Relaxed structures: R-3m TlBiS2(10-14) on P3221 SiO2(10-10)

3 cells of TlBiS2(10-14) on 4 of SiO2(10-10), with [12-3-1] along [1-210]; the film is strained by +1.6% and −4.0% in the plane and +0.4% along its normal. The learned potential PET-MAD placed the film on the substrate, for up to three pairs of terminations. DFT then relaxed up to 6 Å on each side of the interface, with the rest of the substrate held and the rest of the film rigid, and the same atoms of each slab alone.

The strained slab of R-3m TlBiS2(10-14) alone (24 Bi, 48 S and 24 Tl atoms), relaxed in r2SCAN+rVV10:
96
Lattice="-9.748 0 0 -4.874 -10.7655 0 0 0 34.56" pbc="T T F"
Tl -10.725 -9.444 6.679
Tl -9.101 -5.855 6.679
Tl -7.476 -2.267 6.679
S -13.88 -10.234 6.861
Bi -5.009 -7.676 6.931
S -12.256 -6.645 6.861
Bi -3.385 -4.087 6.931
S -10.632 -3.056 6.861
Bi -1.76 -0.498 6.931
S -7.783 -8.595 7.007
S -6.158 -5.008 7.008
S -4.533 -1.419 7.008
S -5.137 -7.621 9.542
S -3.512 -4.032 9.542
S -1.888 -0.444 9.542
Bi -7.828 -8.572 9.681
Bi -6.203 -4.984 9.682
Bi -4.579 -1.395 9.682
Tl -13.446 -10.396 9.824
S -10.427 -9.565 9.849
Tl -11.822 -6.808 9.824
S -8.802 -5.976 9.849
Tl -10.197 -3.219 9.825
S -7.177 -2.388 9.849
S -7.692 -8.628 12.635
S -6.067 -5.039 12.635
S -4.442 -1.451 12.635
Bi -10.33 -9.613 12.785
Tl -4.645 -7.813 12.787
Bi -8.705 -6.024 12.785
Tl -3.02 -4.224 12.787
Bi -7.081 -2.436 12.785
Tl -1.395 -0.636 12.787
S -12.965 -10.598 12.937
S -11.34 -7.01 12.937
S -9.716 -3.421 12.937
S -10.291 -9.633 15.634
S -8.666 -6.044 15.634
S -7.041 -2.456 15.634
Bi -12.929 -10.618 15.784
Tl -7.244 -8.818 15.786
Bi -11.304 -7.029 15.784
Tl -5.619 -5.229 15.786
Bi -9.68 -3.441 15.784
Tl -3.994 -1.641 15.786
S -4.191 -8.015 15.936
S -2.566 -4.426 15.936
S -0.942 -0.838 15.936
S -12.89 -10.638 18.632
S -11.265 -7.049 18.632
S -9.64 -3.461 18.632
Tl -9.842 -9.823 18.784
Bi -4.155 -8.034 18.782
Tl -8.218 -6.234 18.784
Bi -2.53 -4.446 18.782
Tl -6.593 -2.646 18.784
Bi -0.906 -0.857 18.782
S -6.79 -9.02 18.935
S -5.165 -5.431 18.935
S -3.541 -1.843 18.935
S -4.116 -8.055 21.631
S -2.491 -4.466 21.631
S -0.866 -0.877 21.631
Bi -6.754 -9.039 21.781
Tl -10.816 -7.24 21.783
Bi -5.129 -5.451 21.781
Tl -9.192 -3.651 21.783
Bi -3.505 -1.862 21.781
Tl -7.567 -0.063 21.783
S -9.389 -10.025 21.933
S -7.764 -6.436 21.933
S -6.139 -2.848 21.933
S -6.678 -9.085 24.729
S -5.053 -5.496 24.729
S -3.429 -1.907 24.729
Tl -13.396 -8.258 24.762
Tl -11.771 -4.669 24.762
Tl -10.147 -1.081 24.762
Bi -9.26 -10.082 24.897
Bi -7.635 -6.494 24.897
Bi -6.011 -2.905 24.897
S -10.347 -7.444 25.036
S -8.722 -3.855 25.036
S -7.097 -0.267 25.036
S -9.314 -10.065 27.577
Bi -10.45 -7.396 27.641
S -7.689 -6.477 27.577
Bi -8.826 -3.807 27.641
S -6.065 -2.888 27.577
Bi -7.201 -0.219 27.641
S -12.95 -8.43 27.737
S -11.325 -4.841 27.737
S -9.701 -1.253 27.737
Tl -6.344 -9.225 27.998
Tl -4.719 -5.637 27.998
Tl -3.094 -2.048 27.998

The interface (24 Bi, 120 O, 48 S, 60 Si and 24 Tl atoms), relaxed in r2SCAN+rVV10:
276
Lattice="-9.748 0 0 -4.874 -10.7655 0 0 0 60.48" pbc="T T F"
O -10.149 -6.26 7.833
O -5.275 -6.26 7.833
O -5.275 -0.878 7.833
O -0.401 -0.878 7.833
Si -9.779 -7.012 9.084
Si -4.905 -7.012 9.084
Si -9.779 -1.629 9.084
Si -4.905 -1.629 9.084
O -10.487 -8.347 9.626
O -5.613 -8.347 9.626
O -10.487 -2.964 9.626
O -5.613 -2.964 9.626
O -8.673 -6.57 10.18
O -3.799 -6.57 10.18
O -8.673 -1.187 10.18
O -3.799 -1.187 10.18
O -12.494 -9.588 10.77
O -7.62 -9.588 10.77
O -7.62 -4.205 10.77
O -2.746 -4.205 10.77
Si -11.027 -8.972 11.016
Si -6.153 -8.972 11.016
Si -11.027 -3.589 11.016
Si -6.153 -3.589 11.016
Si -8.588 -5.385 11.292
Si -3.714 -5.385 11.292
Si -8.588 -0.003 11.292
Si -3.714 -0.003 11.292
O -10.067 -10.167 11.522
O -5.193 -10.167 11.522
O -10.067 -4.784 11.522
O -5.193 -4.784 11.522
O -11.06 -7.793 12.118
O -6.186 -7.793 12.118
O -6.186 -2.411 12.118
O -1.312 -2.411 12.118
O -8.052 -6.005 12.675
O -3.178 -6.005 12.675
O -8.052 -0.623 12.675
O -3.178 -0.623 12.675
Si -12.003 -7.187 13.279
Si -7.129 -7.187 13.279
Si -7.129 -1.804 13.279
Si -2.255 -1.804 13.279
O -12.946 -8.37 13.843
O -8.072 -8.37 13.843
O -8.072 -2.987 13.843
O -3.198 -2.987 13.843
O -11.078 -6.573 14.443
O -6.204 -6.573 14.443
O -6.204 -1.19 14.443
O -1.33 -1.19 14.443
O -10.093 -9.575 15.012
O -5.219 -9.575 15.012
O -10.093 -4.193 15.012
O -5.219 -4.193 15.012
Si -13.49 -8.971 15.238
Si -8.616 -8.971 15.238
Si -8.616 -3.588 15.238
Si -3.742 -3.588 15.238
Si -11.053 -5.383 15.538
Si -6.179 -5.383 15.538
Si -6.179 0 15.538
Si -1.305 0 15.538
O -12.53 -10.161 15.764
O -7.656 -10.161 15.764
O -7.656 -4.779 15.764
O -2.782 -4.779 15.764
O -8.641 -7.781 16.332
O -3.767 -7.781 16.332
O -8.641 -2.398 16.332
O -3.767 -2.398 16.332
O -10.51 -5.987 16.93
O -5.636 -5.987 16.93
O -5.636 -0.604 16.93
O -0.762 -0.604 16.93
Si -9.575 -7.177 17.498
Si -4.701 -7.177 17.498
Si -9.575 -1.794 17.498
Si -4.701 -1.794 17.498
O -10.51 -8.367 18.066
O -5.636 -8.367 18.066
O -10.51 -2.984 18.066
O -5.636 -2.984 18.066
O -8.641 -6.573 18.664
O -3.767 -6.573 18.664
O -8.641 -1.19 18.664
O -3.767 -1.19 18.664
O -12.53 -9.575 19.233
O -7.656 -9.575 19.233
O -7.656 -4.193 19.233
O -2.782 -4.193 19.233
Si -11.053 -8.971 19.459
Si -6.179 -8.971 19.459
Si -11.053 -3.588 19.459
Si -6.179 -3.588 19.459
Si -8.616 -5.383 19.759
Si -3.742 -5.383 19.759
Si -8.616 0 19.759
Si -3.742 0 19.759
O -10.093 -10.161 19.985
O -5.219 -10.161 19.985
O -10.093 -4.779 19.985
O -5.219 -4.779 19.985
O -11.078 -7.781 20.553
O -6.204 -7.781 20.553
O -6.204 -2.398 20.553
O -1.33 -2.398 20.553
O -8.073 -5.987 21.151
O -3.199 -5.987 21.151
O -8.073 -0.604 21.151
O -3.199 -0.604 21.151
Si -12.012 -7.177 21.719
Si -7.138 -7.177 21.719
Si -7.138 -1.794 21.719
Si -2.264 -1.794 21.719
O -12.947 -8.367 22.288
O -8.073 -8.367 22.288
O -8.073 -2.984 22.288
O -3.199 -2.984 22.288
O -11.078 -6.573 22.885
O -6.204 -6.573 22.885
O -6.204 -1.19 22.885
O -1.33 -1.19 22.885
O -10.093 -9.575 23.454
O -5.219 -9.575 23.454
O -10.093 -4.193 23.454
O -5.219 -4.193 23.454
Si -13.49 -8.971 23.68
Si -8.616 -8.971 23.68
Si -8.616 -3.588 23.68
Si -3.742 -3.588 23.68
Si -6.177 -10.76 23.974
Si -11.06 -5.376 23.965
Si -6.166 -5.386 23.983
Si -6.167 -0.009 23.989
O -12.519 -10.161 24.208
O -7.656 -10.16 24.206
O -7.649 -4.778 24.218
O -2.788 -4.787 24.188
O -8.647 -7.789 24.792
O -3.786 -7.814 24.785
O -8.594 -2.368 24.751
O -3.834 -2.487 24.853
O -10.518 -5.958 25.358
O -5.575 -5.98 25.361
O -5.583 -0.604 25.367
O -0.731 -0.558 25.365
Si -9.536 -7.089 25.937
Si -9.506 -1.72 25.92
Si -4.648 -7.16 25.971
Si -4.669 -1.764 26.032
O -10.434 -2.95 26.427
O -5.638 -8.251 26.655
O -10.428 -8.172 26.702
O -8.515 -6.304 26.949
O -5.665 -2.736 26.866
O -3.501 -6.609 26.994
O -3.527 -1.177 27.035
O -8.561 -1.045 27.052
O -2.778 -4.062 27.681
O -12.462 -9.403 27.834
Si -11.051 -3.378 27.861
O -7.614 -9.568 27.955
Si -10.899 -8.959 28.038
O -5.199 -5.064 27.992
O -10.125 -10.389 28.065
Si -6.131 -8.886 28.061
Si -3.626 -5.402 28.053
Si -8.668 -5.229 28.138
O -7.58 -4.061 28.112
Si -13.383 -10.683 28.221
Si -5.987 -3.661 28.156
Si -3.718 -0.083 28.212
O -10.127 -4.638 28.369
O -5.143 -10.107 28.471
O -1.237 -2.088 28.786
O -6.146 -7.759 29.212
O -10.544 -8.163 29.38
O -5.592 -3.076 29.588
Tl -8.502 -6.957 29.988
S -3.072 -5.963 30.027
S -7.939 -0.699 30.08
S -3.692 -0.819 30.217
Bi -1.084 -1.16 30.677
Bi -4.12 -3.751 31.064
Tl -10.815 -9.652 31.347
Bi -5.258 -7.837 31.251
S -10.857 -3.486 31.626
Tl -7.914 -3.183 31.602
S -7.756 -8.621 31.69
S -6.136 -5.489 31.656
Tl -11.579 -6.819 34.01
S -1.869 -0.465 34.236
S -5.016 -7.735 34.302
S -3.535 -4.1 34.277
Tl -13.309 -10.513 34.419
Bi -7.672 -8.646 34.521
Bi -6.038 -5.149 34.529
Tl -10.268 -3.214 34.517
S -8.765 -6.026 34.639
S -7.068 -2.474 34.615
Bi -4.357 -1.486 34.59
S -10.339 -9.611 34.685
S -7.658 -8.669 37.264
S -6.034 -5.08 37.264
S -4.409 -1.492 37.264
Bi -10.297 -9.653 37.414
Tl -4.611 -7.854 37.416
Bi -8.672 -6.065 37.414
Tl -2.987 -4.265 37.416
Bi -7.047 -2.476 37.414
Tl -1.362 -0.677 37.416
S -12.931 -10.639 37.566
S -11.307 -7.05 37.566
S -9.682 -3.462 37.566
S -10.257 -9.674 40.263
S -8.633 -6.085 40.263
S -7.008 -2.497 40.263
Bi -12.895 -10.658 40.413
Tl -7.21 -8.859 40.415
Bi -11.271 -7.07 40.413
Tl -5.585 -5.27 40.415
Bi -9.646 -3.481 40.413
Tl -3.961 -1.682 40.415
S -4.157 -8.056 40.565
S -2.533 -4.467 40.565
S -0.908 -0.878 40.565
S -12.856 -10.679 43.261
S -11.231 -7.09 43.261
S -9.607 -3.502 43.261
Tl -9.809 -9.864 43.413
Bi -4.122 -8.075 43.411
Tl -8.184 -6.275 43.413
Bi -2.497 -4.487 43.411
Tl -6.559 -2.687 43.413
Bi -0.872 -0.898 43.411
S -6.756 -9.061 43.564
S -5.132 -5.472 43.564
S -3.507 -1.883 43.564
S -4.082 -8.095 46.26
S -2.457 -4.507 46.26
S -0.833 -0.918 46.26
Bi -6.72 -9.08 46.41
Tl -10.783 -7.28 46.412
Bi -5.096 -5.492 46.41
Tl -9.158 -3.692 46.412
Bi -3.471 -1.903 46.41
Tl -7.534 -0.103 46.412
S -9.355 -10.066 46.562
S -7.731 -6.477 46.562
S -6.106 -2.889 46.562
S -6.645 -9.125 49.358
Tl -13.363 -8.299 49.391
S -5.02 -5.537 49.358
Tl -11.738 -4.71 49.391
S -3.395 -1.948 49.358
Tl -10.113 -1.121 49.391
Bi -9.226 -10.123 49.526
Bi -7.602 -6.535 49.526
Bi -5.977 -2.946 49.526
S -10.313 -7.484 49.665
S -8.688 -3.896 49.665
S -7.064 -0.307 49.665
S -9.28 -10.106 52.206
S -7.656 -6.518 52.206
S -6.031 -2.929 52.206
Bi -10.417 -7.436 52.271
Bi -8.792 -3.848 52.271
Bi -7.168 -0.259 52.271
S -12.916 -8.47 52.366
S -11.292 -4.882 52.366
S -9.667 -1.293 52.366
Tl -6.31 -9.266 52.628
Tl -4.685 -5.678 52.628
Tl -3.061 -2.089 52.628
